Relaxed structures from a DFT study of Al at the Σ17 (410)[001] symmetric tilt grain boundary in fcc Cu

They can include metastable forms and reference structures, such as a clean host or a free molecule. Learned potentials proposed many of the starting structures, and made any amorphous part.

A periodic cell (AlCu161), relaxed in r2SCAN with the first 27 atoms held:
162
Lattice="5.3635 -7.3714 0 5.3635 7.3714 0 0 0 23.923" pbc="T T T"
Cu 3.576 -4.219 0
Cu 7.151 -4.219 0
Cu 1.788 -2.368 0
Cu 5.363 -2.368 0
Cu 8.939 -2.368 0
Cu 3.576 -0.563 0
Cu 7.151 -0.563 0
Cu 5.363 3.152 0
Cu 5.363 6.808 0
Cu 5.363 -5.794 1.153
Cu 3.576 1.577 1.153
Cu 7.151 1.577 1.153
Cu 1.788 -0.205 1.53
Cu 5.363 -0.205 1.53
Cu 8.939 -0.205 1.53
Cu 3.576 -2.046 1.851
Cu 7.151 -2.046 1.851
Cu 5.363 5.325 1.851
Cu 3.576 -2.046 22.072
Cu 7.151 -2.046 22.072
Cu 5.363 5.325 22.072
Cu 1.788 -0.205 22.393
Cu 5.363 -0.205 22.393
Cu 8.939 -0.205 22.393
Cu 5.363 -5.794 22.77
Cu 3.576 1.577 22.77
Cu 7.151 1.577 22.77
Cu 5.365 -3.662 2.191
Cu 3.575 3.709 2.191
Cu 7.151 3.709 2.191
Cu 1.788 2.004 2.733
Cu 5.363 2.004 2.731
Cu 8.94 2.005 2.73
Cu 5.365 -7.181 3.201
Cu 3.576 0.19 3.201
Cu 7.153 0.188 3.202
Cu 1.79 -1.554 3.608
Cu 5.366 -1.554 3.609
Cu 8.942 -1.554 3.61
Cu 3.579 -3.255 4.018
Cu 7.154 -3.255 4.022
Cu 5.365 4.115 4.018
Cu 5.366 -4.971 4.432
Cu 3.578 2.4 4.432
Cu 7.154 2.398 4.427
Cu 1.79 0.645 4.888
Cu 5.366 0.645 4.886
Cu 8.943 0.646 4.886
Cu 3.578 -1.104 5.345
Cu 7.156 -1.104 5.347
Cu 5.369 6.267 5.345
Cu 5.366 -2.831 5.771
Cu 3.584 4.54 5.771
Cu 7.157 4.536 5.765
Cu 3.578 -4.556 6.173
Cu 7.156 -4.556 6.176
Cu 5.371 2.815 6.173
Cu 5.369 -6.285 6.599
Cu 3.581 1.087 6.598
Cu 7.157 1.09 6.598
Cu 1.795 -0.665 7.06
Cu 5.368 -0.657 7.055
Cu 8.949 -0.658 7.055
Cu 3.576 -2.415 7.512
Cu 7.159 -2.416 7.508
Cu 5.379 4.956 7.512
Cu 5.365 -4.137 7.92
Cu 3.589 3.235 7.92
Cu 7.159 3.242 7.929
Cu 1.795 1.53 8.335
Cu 5.372 1.542 8.335
Cu 8.946 1.542 8.335
Cu 3.583 -0.206 8.749
Cu 7.161 -0.2 8.749
Cu 5.374 7.165 8.749
Cu 1.799 -2.018 9.231
Cu 5.368 -2.019 9.205
Cu 8.955 -2.019 9.208
Cu 7.16 -3.737 9.727
Cu 3.588 -3.72 9.758
Cu 5.371 3.652 9.759
Cu 5.373 -5.337 10.098
Cu 3.584 2.035 10.098
Cu 7.162 2.045 10.105
Cu 1.799 0.194 10.43
Cu 5.368 0.212 10.419
Cu 8.956 0.211 10.42
Cu 3.602 -1.585 10.812
Al 7.158 -1.612 10.834
Cu 5.362 5.786 10.812
Cu 7.162 4.216 11.948
Cu 5.375 -6.806 11.96
Cu 3.585 0.566 11.959
Cu 7.162 0.565 11.962
Cu 1.796 2.371 11.956
Cu 5.374 2.367 11.961
Cu 8.948 2.366 11.96
Cu 3.602 4.204 12.048
Cu 5.356 -3.169 12.063
Cu 3.568 -1.57 13.121
Cu 5.389 5.8 13.121
Cu 7.163 -1.566 13.156
Cu 1.797 0.214 13.496
Cu 5.369 0.208 13.499
Cu 8.952 0.209 13.5
Cu 5.371 -5.327 13.817
Cu 3.585 2.045 13.816
Cu 7.16 2.041 13.819
Cu 3.58 -3.71 14.158
Cu 7.159 -3.713 14.172
Cu 5.375 3.662 14.157
Cu 1.796 -2.002 14.714
Cu 5.358 -2.005 14.71
Cu 8.962 -2.005 14.71
Cu 3.581 -0.189 15.174
Cu 7.159 -0.183 15.184
Cu 5.374 7.182 15.174
Cu 1.796 1.551 15.583
Cu 5.369 1.552 15.582
Cu 8.947 1.552 15.583
Cu 5.369 -4.121 15.992
Cu 3.584 3.25 15.992
Cu 7.158 3.249 15.988
Cu 3.579 -2.404 16.409
Cu 7.158 -2.399 16.4
Cu 5.374 4.967 16.409
Cu 1.793 -0.648 16.867
Cu 5.367 -0.649 16.864
Cu 8.947 -0.648 16.864
Cu 5.369 -6.272 17.321
Cu 3.58 1.099 17.321
Cu 7.156 1.101 17.324
Cu 3.58 -4.546 17.744
Cu 7.156 -4.543 17.742
Cu 5.368 2.825 17.744
Cu 5.368 -2.823 18.149
Cu 3.579 4.548 18.149
Cu 7.155 4.545 18.152
Cu 3.579 -1.096 18.576
Cu 7.155 -1.096 18.574
Cu 5.367 6.275 18.576
Cu 1.791 0.653 19.033
Cu 5.366 0.652 19.033
Cu 8.943 0.652 19.032
Cu 5.366 -4.966 19.49
Cu 3.577 2.405 19.491
Cu 7.153 2.405 19.492
Cu 3.578 -3.25 19.902
Cu 7.153 -3.249 19.901
Cu 5.364 4.122 19.902
Cu 8.94 -1.55 20.311
Cu 1.789 -1.55 20.311
Cu 5.365 -1.55 20.311
Cu 5.365 -7.178 20.721
Cu 3.576 0.193 20.722
Cu 7.153 0.193 20.72
Cu 1.788 2.008 21.191
Cu 5.364 2.008 21.191
Cu 8.94 2.008 21.191
Cu 5.364 -3.66 21.73
Cu 3.576 3.711 21.73
Cu 7.152 3.711 21.729

A periodic cell (AlCu161), relaxed in r2SCAN with the first 27 atoms held:
162
Lattice="5.3635 -7.3714 0 5.3635 7.3714 0 0 0 23.923" pbc="T T T"
Cu 3.576 -4.219 0
Cu 7.151 -4.219 0
Cu 1.788 -2.368 0
Cu 5.363 -2.368 0
Cu 8.939 -2.368 0
Cu 3.576 -0.563 0
Cu 7.151 -0.563 0
Cu 5.363 3.152 0
Cu 5.363 6.808 0
Cu 5.363 -5.794 1.153
Cu 3.576 1.577 1.153
Cu 7.151 1.577 1.153
Cu 1.788 -0.205 1.53
Cu 5.363 -0.205 1.53
Cu 8.939 -0.205 1.53
Cu 3.576 -2.046 1.851
Cu 7.151 -2.046 1.851
Cu 5.363 5.325 1.851
Cu 3.576 -2.046 22.072
Cu 7.151 -2.046 22.072
Cu 5.363 5.325 22.072
Cu 1.788 -0.205 22.393
Cu 5.363 -0.205 22.393
Cu 8.939 -0.205 22.393
Cu 5.363 -5.794 22.77
Cu 3.576 1.577 22.77
Cu 7.151 1.577 22.77
Cu 5.363 -3.662 2.192
Cu 3.577 3.709 2.19
Cu 7.151 3.71 2.191
Cu 1.788 2.005 2.732
Cu 5.364 2.005 2.732
Cu 8.94 2.005 2.732
Cu 5.365 -7.181 3.203
Cu 3.576 0.191 3.202
Cu 7.153 0.191 3.202
Cu 1.79 -1.552 3.609
Cu 5.366 -1.552 3.608
Cu 8.943 -1.552 3.609
Cu 3.576 -3.254 4.018
Cu 7.155 -3.253 4.018
Cu 5.366 4.119 4.019
Cu 5.367 -4.97 4.431
Cu 3.579 2.402 4.43
Cu 7.153 2.402 4.43
Cu 1.792 0.648 4.89
Cu 5.366 0.648 4.887
Cu 8.942 0.648 4.89
Cu 3.579 -1.102 5.346
Cu 7.158 -1.102 5.345
Cu 5.369 6.271 5.349
Cu 5.37 -2.829 5.762
Cu 3.583 4.545 5.77
Cu 7.155 4.544 5.77
Cu 3.579 -4.551 6.172
Cu 7.16 -4.551 6.173
Cu 5.369 2.821 6.175
Cu 5.369 -6.277 6.602
Cu 3.586 1.093 6.599
Cu 7.153 1.093 6.599
Cu 1.797 -0.655 7.061
Cu 5.372 -0.661 7.054
Cu 8.946 -0.654 7.061
Cu 3.585 -2.412 7.509
Cu 7.16 -2.412 7.51
Cu 5.372 4.965 7.517
Cu 5.372 -4.123 7.914
Cu 3.589 3.246 7.925
Cu 7.155 3.246 7.924
Cu 1.804 1.549 8.331
Cu 5.372 1.543 8.34
Cu 8.939 1.549 8.332
Cu 3.595 -0.205 8.742
Cu 7.153 -0.205 8.743
Cu 5.373 7.174 8.748
Cu 1.803 -2.014 9.212
Cu 5.375 -2.02 9.217
Cu 8.947 -2.014 9.214
Cu 3.578 -3.715 9.75
Cu 7.17 -3.714 9.751
Cu 5.373 3.655 9.756
Cu 5.374 -5.319 10.075
Cu 3.591 2.039 10.101
Cu 7.156 2.039 10.1
Cu 1.816 0.199 10.409
Cu 5.375 0.194 10.425
Cu 8.936 0.2 10.41
Cu 3.592 -1.588 10.806
Cu 7.16 -1.586 10.806
Cu 5.377 5.788 10.802
Al 5.375 -6.784 11.958
Cu 5.375 -3.148 11.982
Cu 3.589 0.557 11.957
Cu 7.16 0.559 11.957
Cu 1.804 2.38 11.959
Cu 5.371 2.366 11.959
Cu 8.943 2.379 11.959
Cu 3.592 4.217 11.953
Cu 7.153 4.214 11.961
Cu 3.583 -1.586 13.115
Cu 7.166 -1.586 13.115
Cu 5.373 5.784 13.116
Cu 1.812 0.203 13.509
Cu 5.374 0.194 13.491
Cu 8.934 0.203 13.509
Cu 5.372 -5.32 13.841
Cu 3.59 2.038 13.817
Cu 7.154 2.038 13.816
Cu 3.574 -3.716 14.169
Cu 7.169 -3.716 14.17
Cu 5.371 3.654 14.165
Cu 1.798 -2.013 14.709
Cu 5.372 -2.02 14.698
Cu 8.946 -2.014 14.71
Cu 3.592 -0.204 15.175
Cu 7.151 -0.205 15.176
Cu 5.372 7.176 15.172
Cu 1.803 1.549 15.59
Cu 5.371 1.541 15.58
Cu 8.938 1.549 15.59
Cu 5.37 -4.124 16.003
Cu 3.588 3.244 15.994
Cu 7.153 3.244 15.994
Cu 3.584 -2.412 16.409
Cu 7.157 -2.412 16.409
Cu 5.371 4.966 16.405
Cu 1.796 -0.653 16.861
Cu 5.369 -0.66 16.866
Cu 8.944 -0.653 16.861
Cu 5.369 -6.277 17.319
Cu 3.585 1.091 17.32
Cu 7.152 1.091 17.321
Cu 3.577 -4.55 17.749
Cu 7.16 -4.55 17.748
Cu 5.369 2.821 17.746
Cu 5.367 -2.829 18.157
Cu 3.582 4.545 18.151
Cu 7.154 4.545 18.151
Cu 3.579 -1.101 18.575
Cu 7.156 -1.1 18.575
Cu 5.368 6.274 18.573
Cu 1.792 0.648 19.031
Cu 5.367 0.647 19.033
Cu 8.942 0.648 19.031
Cu 5.365 -4.97 19.49
Cu 3.579 2.401 19.491
Cu 7.153 2.401 19.491
Cu 3.576 -3.251 19.904
Cu 7.155 -3.252 19.904
Cu 5.365 4.12 19.902
Cu 1.788 -1.551 20.312
Cu 5.365 -1.552 20.312
Cu 8.941 -1.551 20.312
Cu 5.364 -7.18 20.72
Cu 3.577 0.191 20.72
Cu 7.153 0.191 20.721
Cu 1.788 2.005 21.189
Cu 5.364 2.006 21.19
Cu 8.94 2.006 21.19
Cu 5.364 -3.661 21.728
Cu 3.576 3.71 21.73
Cu 7.151 3.71 21.73

A periodic cell (AlCu162), relaxed in r2SCAN with the first 27 atoms held:
163
Lattice="5.3635 -7.3714 0 5.3635 7.3714 0 0 0 23.923" pbc="T T T"
Cu 3.576 -4.219 0
Cu 7.151 -4.219 0
Cu 1.788 -2.368 0
Cu 5.363 -2.368 0
Cu 8.939 -2.368 0
Cu 3.576 -0.563 0
Cu 7.151 -0.563 0
Cu 5.363 3.152 0
Cu 5.363 6.808 0
Cu 5.363 -5.794 1.153
Cu 3.576 1.577 1.153
Cu 7.151 1.577 1.153
Cu 1.788 -0.205 1.53
Cu 5.363 -0.205 1.53
Cu 8.939 -0.205 1.53
Cu 3.576 -2.046 1.851
Cu 7.151 -2.046 1.851
Cu 5.363 5.325 1.851
Cu 3.576 -2.046 22.072
Cu 7.151 -2.046 22.072
Cu 5.363 5.325 22.072
Cu 1.788 -0.205 22.393
Cu 5.363 -0.205 22.393
Cu 8.939 -0.205 22.393
Cu 5.363 -5.794 22.77
Cu 3.576 1.577 22.77
Cu 7.151 1.577 22.77
Cu 5.364 -3.661 2.181
Cu 3.576 3.71 2.186
Cu 7.151 3.71 2.186
Cu 1.788 2.008 2.721
Cu 5.364 2.005 2.729
Cu 8.94 2.008 2.721
Cu 5.365 -7.182 3.193
Cu 3.579 0.188 3.199
Cu 7.15 0.188 3.199
Cu 1.796 -1.554 3.602
Cu 5.366 -1.554 3.604
Cu 8.936 -1.554 3.602
Cu 3.585 -3.256 4.01
Cu 7.147 -3.255 4.01
Cu 5.365 4.123 4.007
Cu 5.366 -4.97 4.417
Cu 3.573 2.401 4.415
Cu 7.158 2.401 4.415
Cu 1.79 0.649 4.87
Cu 5.367 0.641 4.887
Cu 8.943 0.65 4.87
Cu 3.589 -1.108 5.343
Cu 7.148 -1.107 5.344
Cu 5.368 6.269 5.322
Cu 5.369 -2.829 5.766
Cu 3.564 4.539 5.752
Cu 7.174 4.539 5.751
Cu 5.369 2.822 6.129
Cu 3.588 -4.55 6.163
Cu 7.149 -4.551 6.164
Cu 5.37 -6.273 6.58
Cu 3.574 1.086 6.577
Cu 7.164 1.088 6.577
Cu 1.79 -0.658 7.021
Cu 8.952 -0.658 7.021
Cu 5.371 -0.67 7.079
Cu 5.372 4.938 7.446
Cu 3.597 -2.414 7.53
Cu 7.147 -2.414 7.529
Cu 5.371 -4.114 7.928
Cu 3.577 3.235 7.897
Cu 7.165 3.235 7.898
Cu 5.37 1.575 8.249
Cu 1.791 1.537 8.314
Cu 8.953 1.537 8.313
Cu 3.557 -0.215 8.722
Cu 7.189 -0.214 8.721
Cu 5.374 7.169 8.713
Cu 1.732 -2.023 9.135
Cu 9.017 -2.021 9.133
Cu 5.375 -2.009 9.327
Cu 3.567 -3.748 9.74
Cu 7.18 -3.747 9.74
Cu 5.373 3.635 9.76
Cu 5.374 -5.355 10.078
Cu 3.585 2.018 10.076
Cu 7.162 2.018 10.075
Cu 5.375 0.328 10.255
Cu 1.783 0.207 10.404
Cu 8.966 0.21 10.402
Cu 3.367 -1.637 10.776
Cu 7.386 -1.633 10.774
Cu 5.375 5.797 10.799
Cu 5.373 -6.798 11.959
Al 5.373 -3.559 11.98
Cu 5.377 -1.259 11.952
Cu 3.629 0.499 11.956
Cu 7.122 0.5 11.957
Cu 1.916 2.281 11.96
Cu 5.375 2.301 11.959
Cu 8.83 2.283 11.96
Cu 3.7 4.149 11.974
Cu 7.047 4.151 11.976
Cu 3.38 -1.637 13.148
Cu 7.375 -1.638 13.145
Cu 5.369 5.795 13.123
Cu 1.785 0.202 13.512
Cu 8.962 0.205 13.515
Cu 5.372 0.324 13.659
Cu 5.374 -5.367 13.849
Cu 3.584 2.014 13.842
Cu 7.159 2.013 13.844
Cu 3.568 -3.755 14.182
Cu 7.176 -3.753 14.181
Cu 5.369 3.631 14.164
Cu 5.375 -2.012 14.599
Cu 1.732 -2.028 14.78
Cu 9.01 -2.026 14.785
Cu 3.556 -0.217 15.199
Cu 7.186 -0.218 15.198
Cu 5.373 7.163 15.206
Cu 1.792 1.531 15.607
Cu 8.951 1.532 15.61
Cu 5.369 1.569 15.67
Cu 5.371 -4.119 15.995
Cu 3.575 3.23 16.021
Cu 7.164 3.23 16.022
Cu 3.595 -2.417 16.391
Cu 7.146 -2.416 16.394
Cu 5.37 4.935 16.47
Cu 5.37 -0.672 16.845
Cu 1.789 -0.662 16.899
Cu 8.95 -0.661 16.9
Cu 5.37 -6.278 17.34
Cu 3.573 1.083 17.344
Cu 7.163 1.084 17.344
Cu 3.588 -4.553 17.759
Cu 7.15 -4.553 17.758
Cu 5.368 2.82 17.791
Cu 5.367 -2.831 18.155
Cu 3.564 4.536 18.169
Cu 7.172 4.536 18.169
Cu 3.587 -1.109 18.579
Cu 7.148 -1.108 18.579
Cu 5.367 6.267 18.598
Cu 5.366 0.639 19.034
Cu 8.943 0.647 19.05
Cu 1.79 0.646 19.05
Cu 5.366 -4.971 19.505
Cu 3.574 2.398 19.506
Cu 7.158 2.399 19.506
Cu 3.584 -3.256 19.913
Cu 7.147 -3.255 19.912
Cu 5.365 4.122 19.916
Cu 1.795 -1.555 20.318
Cu 5.365 -1.555 20.317
Cu 8.936 -1.555 20.318
Cu 5.364 -7.184 20.73
Cu 3.579 0.188 20.724
Cu 7.15 0.188 20.724
Cu 1.788 2.007 21.201
Cu 5.365 2.004 21.193
Cu 8.94 2.007 21.201
Cu 5.364 -3.661 21.741
Cu 3.576 3.71 21.735
Cu 7.152 3.711 21.735

A periodic cell (Cu162), relaxed in r2SCAN with the first 27 atoms held:
162
Lattice="5.3635 -7.3714 0 5.3635 7.3714 0 0 0 23.923" pbc="T T T"
Cu 3.576 -4.219 0
Cu 7.151 -4.219 0
Cu 1.788 -2.368 0
Cu 5.363 -2.368 0
Cu 8.939 -2.368 0
Cu 3.576 -0.563 0
Cu 7.151 -0.563 0
Cu 5.363 3.152 0
Cu 5.363 6.808 0
Cu 5.363 -5.794 1.153
Cu 3.576 1.577 1.153
Cu 7.151 1.577 1.153
Cu 1.788 -0.205 1.53
Cu 5.363 -0.205 1.53
Cu 8.939 -0.205 1.53
Cu 3.576 -2.046 1.851
Cu 7.151 -2.046 1.851
Cu 5.363 5.325 1.851
Cu 3.576 -2.046 22.072
Cu 7.151 -2.046 22.072
Cu 5.363 5.325 22.072
Cu 1.788 -0.205 22.393
Cu 5.363 -0.205 22.393
Cu 8.939 -0.205 22.393
Cu 5.363 -5.794 22.77
Cu 3.576 1.577 22.77
Cu 7.151 1.577 22.77
Cu 5.364 -3.662 2.195
Cu 3.576 3.71 2.195
Cu 7.151 3.71 2.195
Cu 1.788 2.005 2.735
Cu 5.364 2.005 2.736
Cu 8.939 2.005 2.735
Cu 5.364 -7.18 3.204
Cu 3.577 0.192 3.204
Cu 7.152 0.192 3.204
Cu 1.79 -1.551 3.612
Cu 5.366 -1.551 3.612
Cu 8.941 -1.551 3.612
Cu 3.577 -3.252 4.024
Cu 7.153 -3.252 4.024
Cu 5.365 4.12 4.024
Cu 5.366 -4.968 4.436
Cu 3.578 2.403 4.436
Cu 7.153 2.404 4.436
Cu 1.791 0.651 4.894
Cu 5.366 0.65 4.894
Cu 8.942 0.65 4.894
Cu 3.58 -1.098 5.352
Cu 7.155 -1.098 5.352
Cu 5.368 6.273 5.352
Cu 5.368 -2.825 5.776
Cu 3.58 4.546 5.776
Cu 7.156 4.546 5.776
Cu 3.581 -4.547 6.183
Cu 7.156 -4.547 6.183
Cu 5.369 2.824 6.183
Cu 5.369 -6.273 6.608
Cu 3.581 1.098 6.608
Cu 7.157 1.098 6.608
Cu 1.795 -0.651 7.065
Cu 5.371 -0.651 7.066
Cu 8.946 -0.651 7.066
Cu 3.584 -2.404 7.523
Cu 7.159 -2.404 7.523
Cu 5.371 4.967 7.523
Cu 5.372 -4.12 7.935
Cu 3.584 3.251 7.935
Cu 7.159 3.251 7.935
Cu 1.795 1.551 8.347
Cu 5.371 1.551 8.348
Cu 8.947 1.551 8.347
Cu 3.585 -0.192 8.755
Cu 7.16 -0.192 8.755
Cu 5.372 7.179 8.755
Cu 1.797 -2.005 9.223
Cu 5.373 -2.006 9.225
Cu 8.949 -2.006 9.225
Cu 3.584 -3.71 9.765
Cu 7.161 -3.71 9.765
Cu 5.373 3.662 9.765
Cu 5.372 -5.325 10.108
Cu 3.585 2.046 10.108
Cu 7.16 2.046 10.108
Cu 1.798 0.205 10.429
Cu 5.374 0.204 10.429
Cu 8.95 0.204 10.429
Cu 3.585 -1.577 10.807
Cu 7.162 -1.576 10.807
Cu 5.375 5.795 10.807
Cu 5.374 -6.809 11.958
Cu 5.372 -3.153 11.956
Cu 3.585 0.562 11.958
Cu 7.162 0.562 11.958
Cu 1.797 2.368 11.96
Cu 5.372 2.368 11.96
Cu 8.948 2.368 11.96
Cu 3.585 4.218 11.956
Cu 7.159 4.218 11.964
Cu 3.586 -1.58 13.113
Cu 7.161 -1.581 13.112
Cu 5.372 5.791 13.112
Cu 1.797 0.204 13.488
Cu 5.372 0.204 13.488
Cu 8.948 0.204 13.489
Cu 5.372 -5.328 13.811
Cu 3.584 2.043 13.811
Cu 7.16 2.043 13.811
Cu 3.584 -3.713 14.157
Cu 7.16 -3.713 14.157
Cu 5.372 3.659 14.157
Cu 1.796 -2.007 14.695
Cu 5.372 -2.008 14.696
Cu 8.947 -2.007 14.696
Cu 3.583 -0.194 15.164
Cu 7.159 -0.194 15.164
Cu 5.371 7.177 15.164
Cu 1.795 1.548 15.574
Cu 5.371 1.548 15.574
Cu 8.947 1.548 15.574
Cu 5.371 -4.123 15.984
Cu 3.583 3.248 15.984
Cu 7.159 3.248 15.984
Cu 3.582 -2.405 16.397
Cu 7.158 -2.405 16.398
Cu 5.37 4.967 16.397
Cu 1.794 -0.652 16.856
Cu 5.369 -0.652 16.856
Cu 8.945 -0.652 16.856
Cu 5.369 -6.276 17.313
Cu 3.581 1.095 17.313
Cu 7.156 1.095 17.313
Cu 3.581 -4.548 17.738
Cu 7.156 -4.548 17.738
Cu 5.369 2.824 17.738
Cu 5.367 -2.826 18.145
Cu 3.579 4.545 18.145
Cu 7.155 4.545 18.145
Cu 3.579 -1.098 18.57
Cu 7.155 -1.098 18.57
Cu 5.367 6.273 18.57
Cu 1.791 0.649 19.027
Cu 5.367 0.649 19.027
Cu 8.942 0.649 19.027
Cu 5.366 -4.969 19.486
Cu 3.578 2.402 19.485
Cu 7.153 2.402 19.485
Cu 3.577 -3.251 19.898
Cu 7.153 -3.251 19.898
Cu 5.365 4.121 19.898
Cu 1.789 -1.551 20.309
Cu 5.365 -1.551 20.309
Cu 8.94 -1.551 20.309
Cu 5.365 -7.18 20.718
Cu 3.577 0.191 20.718
Cu 7.153 0.192 20.718
Cu 1.789 2.005 21.187
Cu 5.364 2.005 21.187
Cu 8.94 2.005 21.187
Cu 5.364 -3.661 21.727
Cu 3.576 3.71 21.727
Cu 7.152 3.71 21.727

A slab (AlCu161), relaxed in r2SCAN with the first 27 atoms held:
162
Lattice="5.3635 -7.3714 0 5.3635 7.3714 0 0 0 35.94" pbc="T T F"
Cu 3.577 -2.036 16.774
Cu 7.152 -2.036 16.774
Cu 5.364 5.335 16.774
Cu 1.789 -0.191 17.088
Cu 5.364 -0.191 17.088
Cu 8.94 -0.191 17.088
Cu 5.364 -5.777 17.466
Cu 3.577 1.594 17.466
Cu 7.152 1.594 17.466
Cu 3.577 -4.198 18.611
Cu 7.152 -4.198 18.611
Cu 1.789 -2.352 18.621
Cu 5.364 -2.352 18.621
Cu 8.94 -2.352 18.621
Cu 3.577 -0.542 18.62
Cu 7.152 -0.542 18.62
Cu 5.364 3.173 18.611
Cu 5.364 6.829 18.62
Cu 5.364 -5.769 19.77
Cu 3.577 1.602 19.77
Cu 7.152 1.602 19.77
Cu 1.789 -0.186 20.148
Cu 5.364 -0.186 20.148
Cu 8.94 -0.186 20.148
Cu 3.577 -2.028 20.471
Cu 7.152 -2.028 20.471
Cu 5.364 5.343 20.471
Cu 5.374 -6.65 6.47
Cu 3.587 0.721 6.469
Cu 7.162 0.722 6.47
Cu 1.799 2.41 6.858
Cu 5.374 2.41 6.858
Cu 8.95 2.41 6.858
Cu 5.374 -3.242 7.253
Cu 3.586 4.13 7.253
Cu 7.162 4.129 7.252
Cu 3.587 -1.517 7.614
Cu 7.162 -1.516 7.615
Cu 5.374 5.855 7.615
Cu 1.798 0.189 8.029
Cu 5.374 0.189 8.029
Cu 8.949 0.189 8.03
Cu 5.374 -5.394 8.529
Cu 3.586 1.977 8.529
Cu 7.162 1.977 8.528
Cu 3.586 -3.641 8.945
Cu 7.162 -3.641 8.946
Cu 5.374 3.731 8.945
Cu 1.8 -1.916 9.365
Cu 5.375 -1.916 9.365
Cu 8.951 -1.916 9.365
Cu 3.586 -0.195 9.804
Cu 7.162 -0.195 9.805
Cu 5.374 7.176 9.804
Cu 1.798 1.533 10.244
Cu 5.374 1.534 10.244
Cu 8.949 1.534 10.244
Cu 5.374 -4.102 10.678
Cu 3.587 3.27 10.678
Cu 7.162 3.27 10.677
Cu 3.586 -2.369 11.109
Cu 7.162 -2.369 11.11
Cu 5.374 5.002 11.109
Cu 1.797 -0.636 11.543
Cu 5.372 -0.636 11.543
Cu 8.948 -0.636 11.543
Cu 5.37 -6.27 11.989
Cu 3.583 1.101 11.989
Cu 7.159 1.101 11.99
Cu 3.583 -4.54 12.421
Cu 7.158 -4.54 12.42
Cu 5.371 2.831 12.421
Cu 5.369 -2.812 12.841
Cu 3.582 4.559 12.842
Cu 7.157 4.559 12.841
Cu 3.58 -1.081 13.273
Cu 7.156 -1.081 13.273
Cu 5.369 6.291 13.273
Cu 1.792 0.663 13.715
Cu 5.367 0.663 13.716
Cu 8.943 0.663 13.716
Cu 5.368 -4.959 14.172
Cu 3.58 2.412 14.171
Cu 7.155 2.412 14.173
Cu 3.579 -3.241 14.591
Cu 7.154 -3.24 14.59
Cu 5.367 4.131 14.59
Cu 1.791 -1.538 15.008
Cu 5.367 -1.539 15.007
Cu 8.942 -1.538 15.007
Cu 5.366 -7.165 15.416
Cu 3.578 0.207 15.416
Cu 7.154 0.206 15.416
Cu 1.79 2.018 15.879
Cu 5.365 2.018 15.878
Cu 8.941 2.018 15.878
Cu 5.365 -3.648 16.422
Cu 3.577 3.723 16.421
Cu 7.153 3.723 16.421
Cu 5.366 -3.642 20.823
Cu 3.576 3.729 20.823
Cu 7.152 3.73 20.82
Cu 1.79 2.025 21.357
Cu 5.364 2.024 21.358
Cu 8.942 2.024 21.358
Cu 5.366 -7.157 21.82
Cu 3.576 0.213 21.82
Cu 7.153 0.213 21.82
Cu 1.789 -1.531 22.236
Cu 5.364 -1.532 22.234
Cu 8.942 -1.531 22.233
Cu 3.576 -3.234 22.648
Cu 5.366 4.137 22.648
Cu 7.153 -3.236 22.652
Cu 5.365 -4.953 23.067
Cu 3.578 2.417 23.067
Cu 7.153 2.418 23.059
Cu 1.791 0.672 23.518
Cu 5.366 0.668 23.518
Cu 8.941 0.669 23.518
Cu 3.579 -1.072 23.968
Cu 7.154 -1.076 23.965
Cu 5.367 6.298 23.968
Cu 5.364 -2.806 24.398
Cu 3.582 4.564 24.398
Cu 7.156 4.565 24.402
Cu 3.577 -4.528 24.814
Cu 7.155 -4.529 24.822
Cu 5.372 2.844 24.814
Cu 5.364 -6.258 25.248
Cu 3.585 1.115 25.248
Cu 7.157 1.117 25.239
Cu 1.795 -0.63 25.694
Cu 5.374 -0.633 25.696
Cu 8.941 -0.635 25.695
Cu 3.583 -2.364 26.141
Cu 7.158 -2.367 26.142
Cu 5.37 5.008 26.141
Cu 5.368 -4.078 26.575
Cu 3.585 3.293 26.575
Cu 7.158 3.295 26.579
Cu 1.794 1.566 26.981
Cu 5.376 1.572 26.98
Cu 8.941 1.572 26.98
Cu 3.586 -0.183 27.398
Cu 7.16 -0.173 27.397
Cu 5.367 7.189 27.397
Cu 1.793 -1.961 27.909
Cu 5.366 -1.964 27.924
Cu 8.951 -1.962 27.922
Cu 3.579 -3.672 28.334
Cu 5.372 3.697 28.334
Al 7.159 -3.683 28.431
Cu 5.35 -5.412 28.689
Cu 3.601 1.958 28.69
Cu 7.159 1.971 28.688
Cu 1.792 0.275 29.081
Cu 5.375 0.264 29.076
Cu 8.944 0.265 29.077
Cu 3.573 -1.412 29.469
Cu 7.16 -1.404 29.483
Cu 5.377 5.958 29.469
